Relaxed point defects in Ti3Pt7 (C2/m)

Each is one defect in a periodic cell, named by the atoms that it adds and removes. Nearby atoms may have rearranged, and its site needn't be the most stable one. Unless it was free, the lattice is the bulk crystal's, which may come from another functional.

One interstitial S atom (Pt56STi24), relaxed in r2SCAN with the lattice free:
81
Lattice="1.147 -7.8842 -5.4559 -1.1471 -7.8842 5.4559 -14.3171 0 -0.0294" pbc="T T T"
Pt -10.416 -7.901 -4.892
Pt -7.575 -7.886 -4.396
Pt -12.056 -9.847 -3.821
Pt -4.849 -7.895 -3.742
Ti -9.179 -9.869 -3.455
Ti -2.088 -7.888 -3.46
Ti -9.142 -5.925 -3.528
Pt 0.527 -7.884 -2.775
Pt -6.546 -9.865 -2.729
Pt -6.573 -5.925 -2.718
S -11.026 -5.925 -2.228
Ti -11.102 -11.804 -2.106
Ti -3.931 -9.86 -2.059
Ti -10.997 -8.161 -2.107
Ti -3.938 -5.925 -2.055
Ti -10.997 -3.689 -2.107
Pt -1.171 -9.847 -1.762
Pt -1.246 -5.925 -1.775
Pt -8.279 -11.848 -1.71
Pt -8.265 -7.937 -1.709
Pt -8.265 -3.913 -1.709
Pt -12.681 -13.809 -1.221
Pt -5.538 -11.835 -1.079
Pt -12.765 -9.868 -1.123
Pt -5.54 -7.892 -1.071
Pt -5.54 -3.958 -1.071
Pt -12.765 -1.982 -1.123
Pt -12.949 -5.925 -0.988
Pt -9.917 -13.809 -0.71
Pt -2.745 -11.831 -0.72
Pt -2.756 -7.906 -0.67
Pt -2.756 -3.943 -0.67
Pt -9.86 -9.91 -0.637
Pt -9.86 -1.939 -0.637
Pt -9.671 -5.925 -0.388
Ti -0.028 -11.818 -0.072
Ti -7.167 -13.809 -0.017
Ti -7.136 -9.869 -0.006
Ti -0.024 -7.907 -0.032
Ti -7.057 -5.925 0.015
Ti -0.024 -3.942 -0.032
Ti -7.136 -1.98 -0.006
Pt -4.459 -13.809 0.625
Pt -11.563 -11.833 0.564
Pt -4.414 -9.869 0.646
Pt -11.532 -7.933 0.642
Pt -11.532 -3.917 0.642
Pt -4.414 -1.98 0.646
Pt -4.385 -5.925 0.658
Pt -1.728 -13.809 1.017
Pt -1.619 -9.887 1.027
Pt -1.599 -5.925 1.03
Pt -1.619 -1.962 1.027
Pt -8.722 -11.847 1.06
Pt -8.715 -7.954 1.087
Pt -8.715 -3.896 1.087
Pt -13.395 -13.809 1.311
Pt -13.203 -9.887 1.635
Pt -5.996 -11.839 1.714
Pt -5.984 -7.889 1.705
Pt -13.111 -5.925 1.692
Pt -5.984 -3.96 1.705
Ti -3.235 -11.845 1.995
Ti -10.326 -9.865 2.001
Ti -3.212 -7.901 2.012
Ti -3.212 -3.948 2.012
Ti -10.386 -5.925 2.057
Pt -0.62 -11.85 2.681
Pt -7.693 -9.869 2.727
Pt -0.587 -7.904 2.67
Pt -7.706 -5.925 2.722
Pt -0.587 -3.945 2.67
Ti -12.249 -7.93 3.35
Ti -5.078 -9.873 3.397
Ti -5.078 -5.925 3.402
Pt -2.318 -9.887 3.694
Pt -9.426 -7.886 3.746
Pt -2.297 -5.925 3.694
Pt -6.685 -7.898 4.377
Pt -3.892 -7.902 4.736
Ti -1.175 -7.916 5.384
